Relaxed point defects in C2B5N5 (Cc)

Each is one defect in a periodic cell, named by the atoms that it adds and removes. Nearby atoms may have rearranged, and its site needn't be the most stable one. Unless it was free, the lattice is the bulk crystal's, which may come from another functional.

One interstitial N atom (B90C36N91, charge -3), loosely relaxed in r2SCAN+rVV10:
217
Lattice="3.712 0 7.915 -8.8695 0 3.9639 1.856 -22.4546 3.9575" pbc="T T T"
C -0.292 -3.045 1.45
C -0.395 -0.605 1.386
N -0.296 -5.592 1.594
B -0.794 -6.81 2.146
C -0.633 -1.836 2.061
B -0.615 -4.353 2.181
N -1.663 -11.815 3.31
N -1.665 -9.298 3.33
N -1.534 -6.795 3.388
C -1.225 -1.849 3.393
N -4.824 -4.425 3.488
N -1.274 -4.288 3.482
N -4.773 -1.9 3.483
B 1.699 -13.124 3.938
B 1.713 -10.613 3.936
B 1.872 -18.128 4.004
B 1.772 -15.625 3.975
B -1.921 -13.062 3.971
B -1.979 -10.543 3.964
B -2.008 -8.027 3.999
C -8.7 -0.628 4.03
C -1.533 -0.629 4.033
B -1.702 -5.554 4.12
B -5.097 -3.176 4.116
C -1.516 -3.067 4.08
B -5.065 -0.657 4.137
B -5.249 -5.72 4.24
N -6.673 -5.558 5.036
N -6.095 -10.648 5.23
N -6.088 -8.155 5.219
N -2.763 -8.029 5.212
C 1.394 -20.604 5.307
N 1.295 -18.155 5.334
N -2.402 -15.579 5.322
N 1.197 -15.646 5.295
N -2.507 -13.068 5.289
N 1.123 -13.14 5.26
N -2.588 -10.552 5.268
N 1.139 -10.635 5.263
N 1.267 -8.132 5.308
C -2.108 -0.6 5.349
N -2.124 -20.593 5.433
N -2.254 -18.086 5.379
N -2.278 -5.552 5.403
N 1.419 -5.646 5.394
N -5.742 -3.157 5.408
C -2.065 -3.033 5.388
N 1.531 -3.153 5.454
N -5.639 -0.648 5.459
N 1.526 -0.645 5.461
N -4.648 -6.111 5.6
B -6.287 -14.388 5.935
B 0.871 -14.386 5.933
B -6.348 -11.878 5.904
B 0.834 -11.875 5.912
B -2.83 -11.797 5.934
B -6.338 -9.359 5.894
B 0.9 -9.368 5.934
B -2.923 -9.26 5.902
B -6.006 -6.776 5.903
B -3.241 -6.664 5.874
B -6.233 -4.433 5.948
C 1.146 -21.834 5.986
C 1.068 -19.395 5.965
B 0.959 -16.897 5.982
B -2.615 -16.836 6.005
B -2.742 -14.319 5.96
B 1.057 -6.89 6.019
C -2.365 -1.823 6.021
B -2.364 -21.855 6.11
B -2.463 -19.348 6.068
B 1.199 -4.407 6.094
B -2.434 -4.337 6.085
B -5.949 -1.92 6.099
B 1.257 -1.908 6.124
N -6.909 -11.886 7.234
N 0.242 -11.889 7.226
N 0.296 -9.386 7.247
C 0.579 -21.848 7.31
C -6.646 -19.41 7.264
C 0.51 -19.411 7.262
N -6.766 -16.872 7.303
N 0.385 -16.873 7.298
N -3.197 -16.833 7.324
N -6.861 -14.383 7.257
N 0.288 -14.386 7.25
N -3.323 -14.325 7.279
N -3.404 -11.814 7.258
N -6.839 -9.385 7.257
N -3.409 -9.297 7.272
N -6.607 -6.881 7.329
N 0.47 -6.895 7.336
C -2.957 -1.85 7.349
N -2.944 -21.846 7.429
N -3.037 -19.338 7.39
N -3.154 -6.802 7.408
N -6.626 -4.401 7.36
N 0.623 -4.4 7.418
N -3.001 -4.291 7.437
N -6.512 -1.899 7.429
N 0.684 -1.9 7.45
C -6.897 -20.626 7.939
C 0.264 -20.628 7.937
B 0.05 -15.628 7.932
B -3.645 -13.061 7.926
B -0.031 -13.13 7.892
B 3.531 -13.065 7.935
B -0.038 -10.627 7.884
B -3.671 -10.54 7.925
B -7.003 -8.104 7.938
B 0.063 -8.131 7.943
B -3.402 -18.093 8.014
B 0.155 -18.129 7.963
B 3.752 -18.094 8.012
B -3.546 -15.579 7.958
B 3.612 -15.581 7.958
B 3.552 -10.549 7.961
B -3.523 -8.029 8.006
B -6.888 -5.662 8.018
B 0.247 -5.652 8.044
C -3.246 -3.077 8.033
C -3.263 -0.629 7.988
B -3.271 -20.601 8.07
B 3.775 -8.041 8.063
B -3.323 -5.583 8.112
B -6.804 -3.166 8.069
B 0.375 -3.16 8.107
B -6.781 -0.656 8.095
B 0.387 -0.653 8.103
N -0.62 -13.149 9.206
N -0.641 -10.65 9.19
N -0.555 -8.15 9.238
C -0.317 -20.602 9.27
N -0.423 -18.156 9.293
N -3.974 -18.086 9.337
N 3.18 -18.086 9.335
N -0.528 -15.651 9.251
N -4.123 -15.582 9.28
N 3.034 -15.581 9.279
N -4.215 -13.074 9.252
N 2.948 -13.073 9.255
N -4.202 -10.567 9.27
N 2.962 -10.564 9.279
N -0.357 -5.651 9.344
C -3.802 -3.038 9.341
C -3.842 -0.6 9.302
N -3.848 -20.594 9.39
N 3.306 -20.593 9.387
N -4.021 -8.073 9.367
N 3.139 -8.069 9.368
N -0.204 -3.16 9.427
N -0.189 -0.646 9.424
N -3.795 -5.58 9.47
C -0.57 -21.828 9.95
C -0.649 -19.395 9.926
B -0.763 -16.9 9.941
B -0.862 -14.393 9.886
B -4.454 -14.324 9.922
B 2.7 -14.323 9.922
B -0.93 -11.887 9.853
B -4.494 -11.809 9.917
B 2.652 -11.808 9.916
B -0.917 -9.388 9.857
B -0.81 -6.894 9.946
B -4.183 -19.349 10.026
B 2.971 -19.348 10.024
B -4.334 -16.838 9.965
B 2.82 -16.838 9.963
B -4.398 -9.305 9.977
B 2.717 -9.295 9.965
C -4.1 -1.827 9.974
B -4.091 -21.858 10.065
B 3.069 -21.854 10.065
B -4.138 -6.834 10.12
B -0.562 -4.422 10.086
B -4.056 -4.332 10.111
B -0.474 -1.91 10.086
N -1.542 -9.415 11.146
C -1.212 -19.412 11.221
N -1.442 -14.391 11.205
N -5.03 -14.327 11.246
N 2.117 -14.325 11.241
N -1.519 -11.901 11.167
N -5.068 -11.818 11.243
N -1.477 -6.915 11.188
C -1.145 -21.847 11.268
N 2.399 -19.339 11.347
N -1.338 -16.875 11.257
N -4.912 -16.835 11.287
N 2.239 -16.834 11.283
N -4.975 -9.311 11.298
C -4.673 -1.846 11.306
N -4.665 -21.846 11.388
N 2.497 -21.846 11.389
N -4.754 -19.339 11.35
N -4.627 -6.827 11.455
N -4.555 -4.276 11.462
B -1.766 -13.136 11.846
B -1.818 -10.638 11.821
B -1.798 -8.151 11.825
C -1.461 -20.627 11.897
B -1.567 -18.129 11.923
B -1.673 -15.63 11.891
B 1.891 -15.579 11.917
B -4.987 -20.601 12.03
B 2.167 -20.6 12.029
B 2.034 -18.094 11.972
C -4.888 -3.078 12.014
B -4.421 -5.59 12.342
C -2.045 -20.601 13.226
N -2.247 -15.648 13.212
N -2.338 -13.146 13.169
N -2.146 -18.155 13.253
C -2.301 -21.83 13.903
C -2.373 -19.394 13.884
B -2.482 -16.897 13.901
C -2.876 -21.847 15.222

One interstitial N atom (B90C36N91, charge -2, atomic moments summing to 0.7 μB), loosely relaxed in r2SCAN+rVV10:
217
Lattice="3.712 0 7.915 -8.8695 0 3.9639 1.856 -22.4546 3.9575" pbc="T T T"
C -0.3 -3.045 1.441
C -0.4 -0.604 1.382
N -0.285 -5.595 1.584
B -0.778 -6.814 2.138
C -0.64 -1.833 2.055
B -0.616 -4.354 2.168
N -1.644 -11.817 3.315
N -1.624 -9.305 3.335
N -1.509 -6.796 3.387
C -1.23 -1.853 3.387
N -4.819 -4.42 3.497
N -1.275 -4.289 3.469
N -4.79 -1.899 3.483
B 1.707 -13.125 3.945
B 1.727 -10.617 3.947
B 1.867 -18.127 4.007
B 1.772 -15.626 3.98
B -1.908 -13.067 3.975
B -1.945 -10.551 3.971
B -1.95 -8.039 3.998
C -8.708 -0.628 4.026
C -1.539 -0.631 4.029
B -1.684 -5.553 4.111
B -5.129 -3.165 4.11
C -1.522 -3.068 4.074
B -5.078 -0.65 4.138
B -5.265 -5.703 4.19
N -6.628 -5.552 5.058
N -6.094 -10.644 5.234
N -6.115 -8.156 5.208
N -2.677 -8.048 5.23
C 1.387 -20.605 5.309
N 1.289 -18.155 5.337
N -2.401 -15.579 5.325
N 1.197 -15.646 5.3
N -2.494 -13.07 5.292
N 1.132 -13.139 5.267
N -2.551 -10.559 5.278
N 1.153 -10.631 5.271
N 1.281 -8.127 5.315
C -2.116 -0.6 5.343
N -2.136 -20.592 5.434
N -2.262 -18.085 5.38
N -2.261 -5.554 5.401
N 1.417 -5.639 5.39
N -5.81 -3.143 5.39
C -2.071 -3.032 5.38
N -4.589 -6.312 5.492
N 1.531 -3.144 5.458
N -5.647 -0.642 5.462
N 1.522 -0.639 5.467
B -6.283 -14.388 5.942
B 0.875 -14.387 5.94
B -6.341 -11.881 5.912
B 0.846 -11.876 5.918
B -2.81 -11.806 5.941
B -6.34 -9.368 5.902
B 0.913 -9.368 5.942
B -2.876 -9.28 5.917
B -6.05 -6.805 5.911
B -3.119 -6.721 5.881
B -6.376 -4.358 5.93
C 1.139 -21.833 5.987
C 1.063 -19.393 5.966
B 0.955 -16.896 5.988
B -2.619 -16.835 6.007
B -2.736 -14.322 5.964
B 1.065 -6.885 6.022
C -2.376 -1.822 6.013
B -2.375 -21.851 6.111
B -2.473 -19.345 6.068
B 1.196 -4.398 6.094
B -2.429 -4.334 6.082
B -5.977 -1.898 6.099
B 1.254 -1.898 6.131
N -6.898 -11.883 7.241
N 0.254 -11.886 7.231
C 0.572 -21.849 7.309
C -6.651 -19.412 7.264
C 0.503 -19.413 7.262
N -6.769 -16.873 7.307
N 0.381 -16.873 7.303
N -3.2 -16.834 7.327
N -6.857 -14.383 7.264
N 0.294 -14.383 7.258
N -3.318 -14.327 7.283
N -3.391 -11.817 7.261
N -6.821 -9.381 7.267
N 0.306 -9.382 7.253
N -3.392 -9.301 7.272
N -6.589 -6.874 7.336
N 0.476 -6.89 7.339
N -6.684 -4.382 7.341
C -2.972 -1.85 7.341
N -2.954 -21.844 7.43
N -3.047 -19.338 7.39
N -3.15 -6.802 7.403
N 0.624 -4.396 7.419
N -3.024 -4.293 7.419
N -6.527 -1.886 7.43
N 0.679 -1.896 7.454
C -6.904 -20.624 7.94
C 0.257 -20.627 7.936
B 0.051 -15.626 7.938
B -3.638 -13.066 7.929
B -0.022 -13.128 7.9
B 3.536 -13.069 7.936
B -0.027 -10.627 7.888
B -3.66 -10.547 7.926
B 0.072 -8.128 7.944
B -3.409 -18.093 8.016
B 0.149 -18.129 7.966
B 3.745 -18.091 8.013
B -3.545 -15.581 7.961
B 3.612 -15.581 7.96
B 3.559 -10.554 7.958
B -6.986 -8.108 7.95
B -3.518 -8.038 8.004
B -6.907 -5.652 8.011
B 0.255 -5.647 8.045
C -3.267 -3.071 8.022
C -3.276 -0.629 7.985
B -3.28 -20.597 8.072
B -3.318 -5.577 8.106
B 0.374 -3.153 8.109
B -6.829 -3.143 8.071
B -6.789 -0.641 8.103
B 0.379 -0.648 8.107
N -0.611 -13.145 9.214
N -0.634 -10.646 9.194
N -0.556 -8.145 9.239
C -0.325 -20.605 9.269
N -0.429 -18.156 9.296
N -3.982 -18.086 9.339
N 3.171 -18.085 9.336
N -4.122 -15.582 9.283
N -0.527 -15.649 9.257
N 3.034 -15.581 9.281
N -4.209 -13.074 9.253
N 2.956 -13.075 9.256
N -4.2 -10.568 9.266
N 2.976 -10.567 9.278
C -3.82 -3.038 9.328
C -3.854 -0.6 9.297
N -3.856 -20.591 9.392
N 3.296 -20.589 9.39
N -4.025 -8.073 9.357
N 3.157 -8.071 9.362
N -0.347 -5.65 9.352
N -0.206 -3.157 9.432
N -0.197 -0.644 9.427
N -3.795 -5.582 9.46
C -0.58 -21.829 9.949
C -0.654 -19.395 9.924
B -0.765 -16.898 9.945
B -0.857 -14.391 9.894
B -4.451 -14.325 9.924
B 2.705 -14.325 9.924
B -0.922 -11.887 9.859
B -4.49 -11.812 9.917
B 2.666 -11.813 9.918
B -0.919 -9.389 9.855
B -0.803 -6.891 9.94
B -4.192 -19.345 10.028
B 2.96 -19.344 10.026
B -4.338 -16.837 9.967
B 2.816 -16.836 9.965
B -4.398 -9.31 9.971
B 2.74 -9.301 9.962
C -4.113 -1.824 9.966
B -4.096 -21.848 10.069
B 3.061 -21.846 10.07
B -4.136 -6.834 10.11
B -0.552 -4.417 10.087
B -4.061 -4.332 10.1
B -0.482 -1.904 10.088
N -1.558 -9.413 11.14
C -1.217 -19.414 11.219
N -1.437 -14.39 11.213
N -5.025 -14.328 11.247
N 2.124 -14.327 11.244
N -1.512 -11.899 11.173
N -5.062 -11.819 11.242
N -1.494 -6.916 11.182
C -1.155 -21.848 11.266
N 2.388 -19.337 11.348
N -1.339 -16.877 11.261
N -4.916 -16.834 11.288
N 2.235 -16.833 11.285
N -4.969 -9.313 11.293
C -4.683 -1.848 11.301
N -4.669 -21.839 11.392
N 2.488 -21.843 11.392
N -4.763 -19.336 11.351
N -4.608 -6.826 11.453
N -4.55 -4.278 11.452
B -1.822 -10.642 11.823
B -1.83 -8.16 11.808
C -1.468 -20.626 11.895
B -1.571 -18.13 11.926
B -1.671 -15.631 11.897
B 1.891 -15.58 11.92
B -1.759 -13.136 11.854
B -4.996 -20.593 12.034
B 2.156 -20.596 12.031
B 2.025 -18.092 11.973
B -5.083 -8.046 12.02
C -4.896 -3.077 12.008
B -4.431 -5.584 12.325
C -2.052 -20.604 13.226
N -2.245 -15.648 13.218
N -2.33 -13.144 13.176
N -2.15 -18.156 13.255
C -2.311 -21.828 13.904
C -2.378 -19.393 13.884
B -2.484 -16.897 13.906
C -2.884 -21.845 15.222

B in place of one C atom (B91C35N90, charge +1), loosely relaxed in r2SCAN+rVV10:
216
Lattice="3.712 0 7.915 -8.8695 0 3.9639 1.856 -22.4546 3.9575" pbc="T T T"
C -0.56 -3.059 1.319
C -0.553 -0.606 1.315
B -0.866 -4.35 2.046
C -0.843 -1.853 1.97
B -0.866 -6.848 2.072
C -1.423 -1.88 3.293
N -1.442 -11.829 3.389
N -1.443 -9.329 3.39
N -1.442 -6.826 3.39
N -5.007 -4.37 3.386
N -1.449 -4.317 3.379
N -4.98 -1.87 3.4
B 1.881 -15.616 4.035
B 1.859 -13.119 4.04
B 1.848 -10.621 4.038
B 1.845 -8.123 4.035
B -5.301 -5.62 4.04
B 1.85 -5.621 4.035
C -1.715 -3.097 3.973
B 1.877 -3.117 4.049
C -1.706 -0.664 3.951
B -1.721 -13.08 4.05
B -1.727 -10.582 4.05
B -1.727 -8.084 4.052
B -1.735 -5.588 4.056
B -5.273 -3.117 4.054
B -5.256 -0.62 4.064
B 1.899 -0.619 4.061
C 1.345 -20.609 5.238
N 1.343 -18.154 5.321
C -2.286 -3.065 5.273
C -2.28 -0.625 5.27
N -2.24 -20.578 5.389
N -2.249 -18.079 5.384
N -2.279 -15.58 5.374
N 1.314 -15.64 5.362
N -2.299 -13.08 5.369
N 1.285 -13.127 5.36
N -5.878 -10.622 5.36
N -2.304 -10.582 5.369
N 1.272 -10.621 5.357
N -5.883 -8.122 5.359
N -2.302 -8.086 5.371
N 1.269 -8.121 5.355
N -5.882 -5.62 5.359
N -2.308 -5.598 5.369
N 1.272 -5.62 5.355
N -5.853 -3.12 5.373
N 1.304 -3.12 5.371
N -5.83 -0.621 5.385
N 1.329 -0.62 5.383
C 1.03 -21.85 5.93
C 1.096 -19.397 5.879
C -2.569 -1.859 5.926
B -2.527 -21.826 6.047
B -2.529 -19.331 6.047
B 1.045 -16.883 6.036
B -2.55 -16.83 6.037
B -6.149 -14.375 6.021
B 1.015 -14.376 6.025
B -2.575 -14.329 6.03
B -6.16 -11.872 6.022
B 0.993 -11.872 6.018
B -2.587 -11.832 6.028
B -6.164 -9.373 6.02
B 0.986 -9.371 6.016
B -2.587 -9.337 6.031
B -6.167 -6.872 6.018
B 0.986 -6.871 6.014
B -2.589 -6.847 6.033
B -6.153 -4.369 6.024
B -2.59 -4.351 6.003
B 1.001 -4.368 6.021
B -6.125 -1.869 6.039
B 1.031 -1.868 6.036
C -6.67 -19.423 7.233
C -3.147 -1.874 7.25
C 0.447 -21.89 7.267
B 0.518 -19.421 7.266
N -6.699 -16.864 7.331
N -6.721 -14.369 7.342
N 0.438 -14.356 7.344
N -3.155 -14.33 7.347
N -6.734 -11.871 7.342
N 0.415 -11.864 7.336
N -3.165 -11.829 7.347
N -6.74 -9.371 7.34
N 0.409 -9.368 7.336
N -6.742 -6.871 7.338
N 0.41 -6.868 7.335
N -6.728 -4.37 7.345
N 0.428 -4.369 7.342
N -3.171 -4.31 7.337
N -3.107 -21.826 7.365
N -3.103 -19.328 7.367
N -3.132 -16.829 7.354
N 0.482 -16.837 7.366
N -3.163 -9.328 7.35
N -3.164 -6.822 7.351
N -6.702 -1.869 7.358
N 0.455 -1.869 7.355
C 0.179 -20.702 7.946
C -6.96 -20.645 7.875
C -3.44 -3.091 7.937
C 3.72 -3.085 7.934
C -3.428 -0.65 7.904
B -3.388 -20.578 8.027
B -6.966 -18.115 7.958
B -3.401 -18.08 8.019
B 0.199 -18.057 8.044
B 3.753 -18.079 8.018
B -3.429 -15.579 8.009
B 0.172 -15.593 8.014
B 3.719 -15.579 8.006
B -3.445 -13.08 8.006
B 0.139 -13.109 8
B 3.705 -13.081 8.002
B -3.449 -10.581 8.009
B 0.126 -10.617 7.997
B 3.702 -10.582 8.004
B -3.446 -8.082 8.012
B 0.125 -8.119 7.995
B 3.706 -8.081 8.007
B -3.454 -5.581 8.016
B 0.133 -5.619 7.997
B 3.701 -5.58 8.013
B 0.161 -3.117 8.01
B 0.182 -0.619 8.021
C -0.394 -20.638 9.243
C -4.003 -3.056 9.236
C -3.996 -0.62 9.217
N -3.963 -20.577 9.347
N 3.2 -20.576 9.348
N -3.98 -18.078 9.339
N 3.182 -18.076 9.341
N -4.009 -15.58 9.328
N -0.412 -15.629 9.332
N 3.149 -15.578 9.328
N -4.024 -13.081 9.324
N -0.439 -13.122 9.319
N 3.131 -13.08 9.323
N -4.025 -10.583 9.328
N -0.451 -10.62 9.316
N 3.128 -10.582 9.324
N -4.021 -8.086 9.332
N -0.452 -8.118 9.314
N 3.131 -8.086 9.326
N -4.024 -5.595 9.331
N -0.447 -5.618 9.316
N 3.128 -5.596 9.325
N -0.415 -3.12 9.33
N -0.393 -0.621 9.341
N -0.4 -18.135 9.353
C -0.706 -21.863 9.905
C -0.672 -19.39 9.924
C -4.283 -1.844 9.882
B -4.249 -21.826 10.006
B 2.91 -21.825 10.005
B -4.249 -19.33 10.005
B 2.915 -19.328 10.008
B -0.7 -16.871 10.009
B -4.279 -16.83 9.992
B 2.882 -16.827 9.994
B -0.713 -14.372 9.982
B -4.301 -14.33 9.986
B 2.856 -14.329 9.986
B -0.73 -11.871 9.976
B -4.309 -11.834 9.986
B 2.845 -11.833 9.984
B -0.735 -9.37 9.974
B -4.307 -9.338 9.99
B 2.845 -9.338 9.986
B -0.735 -6.869 9.974
B -4.304 -6.847 9.993
B -0.719 -4.367 9.981
B -4.303 -4.346 9.962
B -0.689 -1.868 9.996
C -1.281 -21.872 11.213
C -1.241 -19.423 11.204
C -4.858 -1.861 11.21
N -4.823 -21.825 11.326
N 2.335 -21.825 11.325
N -4.817 -19.326 11.329
N 2.343 -19.327 11.328
N -1.284 -16.862 11.314
N -4.857 -16.829 11.312
N 2.308 -16.828 11.315
N -1.295 -14.367 11.298
N -4.878 -14.33 11.305
N 2.282 -14.329 11.307
N -1.306 -11.87 11.296
N -4.885 -11.83 11.306
N -1.311 -9.37 11.294
N -4.882 -9.328 11.31
N -1.312 -6.87 11.294
N -4.879 -6.82 11.312
N -4.884 -4.302 11.3
C -1.546 -20.646 11.859
B -1.553 -18.118 11.938
C -5.137 -0.641 11.862
B -5.098 -20.577 11.991
B 2.054 -20.577 11.987
B 2.041 -18.079 11.98
B -1.573 -15.608 11.962
B 2.01 -15.578 11.97
B -1.586 -13.118 11.957
B -1.592 -10.621 11.955
B -1.595 -8.122 11.954
C -2.123 -20.618 13.179
N -2.136 -18.159 13.26
N -2.148 -15.634 13.276
N -2.162 -13.124 13.277
C -2.418 -21.853 13.837
C -2.401 -19.395 13.852
B -2.423 -16.882 13.933
C -2.987 -21.87 15.151

B in place of one C atom (B91C35N90, charge -1), loosely relaxed in r2SCAN+rVV10:
216
Lattice="3.712 0 7.915 -8.8695 0 3.9639 1.856 -22.4546 3.9575" pbc="T T T"
C -0.566 -3.059 1.309
C -0.574 -0.63 1.304
B -0.865 -4.342 2.037
C -0.855 -1.845 1.96
B -0.859 -6.838 2.058
C -1.434 -1.862 3.294
N -1.438 -11.83 3.376
N -1.436 -9.327 3.377
N -1.435 -6.819 3.378
N -4.981 -4.372 3.397
N -1.445 -4.305 3.365
N -4.953 -1.872 3.412
B 1.848 -18.105 4.025
B 1.852 -15.612 4.046
B -1.722 -13.083 4.036
B 1.851 -13.116 4.043
B -1.72 -10.579 4.035
B 1.849 -10.618 4.039
B -1.718 -8.073 4.036
B 1.851 -8.117 4.036
B -5.283 -5.616 4.047
B -1.725 -5.563 4.04
B 1.866 -5.615 4.042
C -1.72 -3.066 3.975
C -1.721 -0.625 3.95
B -5.243 -3.115 4.068
B 1.9 -3.114 4.061
B -5.235 -0.62 4.074
B 1.906 -0.62 4.065
C 1.297 -20.657 5.248
N 1.285 -18.087 5.336
C -2.285 -3.051 5.272
C -2.297 -0.61 5.275
N -2.231 -20.58 5.391
N -2.261 -18.08 5.375
N -2.291 -15.58 5.36
N 1.278 -15.609 5.366
N -2.299 -13.08 5.355
N 1.275 -13.114 5.364
N -5.877 -10.62 5.363
N -2.297 -10.581 5.355
N 1.273 -10.616 5.359
N -5.877 -8.121 5.361
N -2.293 -8.085 5.355
N 1.275 -8.118 5.357
N -5.862 -5.622 5.366
N -2.298 -5.594 5.356
N 1.288 -5.621 5.362
N -5.822 -3.123 5.387
N 1.329 -3.123 5.382
N -5.816 -0.623 5.391
N 1.336 -0.624 5.387
C 1 -21.851 5.923
C -2.572 -1.831 5.92
B 1.01 -19.365 5.957
B -2.516 -19.336 6.049
B 0.988 -16.869 6.025
B -2.558 -16.837 6.026
B -6.158 -14.376 6.029
B 0.993 -14.368 6.025
B -2.579 -14.335 6.016
B -6.16 -11.871 6.024
B 0.99 -11.867 6.02
B -2.582 -11.832 6.015
B -6.161 -9.369 6.022
B 0.99 -9.366 6.018
B -2.579 -9.332 6.016
B -6.155 -6.867 6.022
B 0.996 -6.865 6.019
B -2.578 -6.836 6.016
B -6.129 -4.364 6.035
B 1.023 -4.364 6.031
B -2.583 -4.334 5.994
B -6.105 -1.868 6.049
B 1.049 -1.868 6.046
B -2.507 -21.828 6.055
C 0.418 -21.855 7.255
C -6.71 -19.418 7.261
C 0.409 -19.41 7.321
N -6.728 -16.852 7.34
N -3.142 -16.83 7.344
N -6.733 -14.362 7.347
N 0.417 -14.365 7.347
N -3.157 -14.33 7.336
N -6.736 -11.867 7.344
N 0.414 -11.868 7.341
N -3.158 -11.83 7.335
N -6.737 -9.369 7.342
N 0.413 -9.369 7.338
N -3.155 -9.328 7.336
N -6.731 -6.87 7.342
N 0.421 -6.87 7.339
N -3.155 -6.821 7.335
N -3.164 -4.31 7.324
C -3.153 -1.863 7.254
N -3.091 -21.828 7.372
N -3.105 -19.329 7.364
N 0.412 -16.859 7.355
N -6.703 -4.372 7.355
N 0.451 -4.371 7.353
N -6.682 -1.872 7.367
N 0.475 -1.872 7.365
C -6.998 -20.654 7.903
C 0.137 -20.625 7.932
C -3.439 -3.074 7.932
C 3.709 -3.08 7.929
C -3.441 -0.638 7.913
B -3.384 -20.581 8.028
B 3.756 -20.582 8.02
B -3.411 -18.088 8.012
B 0.124 -18.126 8.012
B 3.733 -18.087 8.006
B -3.436 -15.586 7.998
B 0.133 -15.622 8.008
B 3.712 -15.585 7.994
B -3.442 -13.083 7.994
B 0.132 -13.121 8.003
B 3.708 -13.083 7.99
B -3.441 -10.58 7.994
B 0.13 -10.619 7.998
B 3.71 -10.581 7.991
B -3.438 -8.074 7.995
B 0.132 -8.117 7.997
B 3.713 -8.076 7.991
B -3.445 -5.567 7.999
B 0.15 -5.614 8.004
B 3.705 -5.568 7.994
B 0.187 -3.114 8.023
B 0.2 -0.621 8.03
C -4.003 -3.053 9.227
C -4.012 -0.62 9.225
N -3.966 -20.579 9.345
C -0.447 -20.615 9.261
N 3.19 -20.58 9.342
N -3.989 -18.08 9.331
N -0.46 -18.146 9.342
N 3.169 -18.079 9.33
N -4.015 -15.581 9.317
N -0.446 -15.638 9.333
N 3.14 -15.58 9.316
N -4.019 -13.081 9.314
N -0.445 -13.124 9.323
N 3.133 -13.08 9.311
N -4.017 -10.583 9.314
N -0.447 -10.622 9.318
N 3.134 -10.582 9.311
N -4.013 -8.087 9.315
N -0.446 -8.121 9.317
N 3.138 -8.085 9.312
N -4.017 -5.598 9.314
N -0.43 -5.621 9.323
N 3.133 -5.598 9.31
N -0.386 -3.123 9.344
N -0.373 -0.624 9.35
C -0.733 -21.836 9.911
C -0.727 -19.39 9.933
C -4.293 -1.839 9.879
B -4.249 -21.828 10.007
B 2.91 -21.828 10.005
B -4.259 -19.336 10
B 2.901 -19.335 9.999
B -0.738 -16.89 10.007
B -4.291 -16.837 9.982
B 2.869 -16.836 9.981
B -0.726 -14.382 9.983
B -4.303 -14.335 9.975
B 2.851 -14.334 9.972
B -0.729 -11.874 9.98
B -4.302 -11.834 9.974
B 2.85 -11.833 9.971
B -0.73 -9.37 9.976
B -4.299 -9.334 9.975
B 2.852 -9.333 9.972
B -0.723 -6.867 9.978
B -4.298 -6.839 9.976
B -0.694 -4.364 9.992
B -4.303 -4.341 9.952
B -0.662 -1.868 10.009
C -1.304 -21.855 11.224
C -1.289 -19.416 11.227
C -4.872 -1.876 11.21
N -4.82 -21.828 11.327
N 2.338 -21.829 11.326
N -4.828 -19.329 11.322
N 2.33 -19.329 11.32
N -1.311 -16.863 11.321
N -4.866 -16.83 11.303
N 2.29 -16.83 11.3
N -1.302 -14.367 11.303
N -4.878 -14.33 11.295
N 2.275 -14.33 11.292
N -1.305 -11.87 11.299
N -4.878 -11.83 11.294
N -1.307 -9.371 11.296
N -4.875 -9.329 11.295
N -1.3 -6.872 11.298
N -4.874 -6.823 11.296
N -4.883 -4.314 11.279
C -1.58 -20.629 11.877
C -5.159 -0.648 11.864
B 2.06 -20.582 11.989
B -1.591 -18.125 11.955
B 2.031 -18.087 11.972
B -1.587 -15.614 11.969
B 2 -15.586 11.956
B -1.587 -13.12 11.961
B -1.589 -10.62 11.958
B -1.588 -8.119 11.955
C -2.159 -20.615 13.205
N -2.168 -18.151 13.28
N -2.161 -15.629 13.284
N -2.163 -13.122 13.281
C -2.444 -21.845 13.849
C -2.443 -19.393 13.885
B -2.449 -16.884 13.948
C -3.014 -21.872 15.158
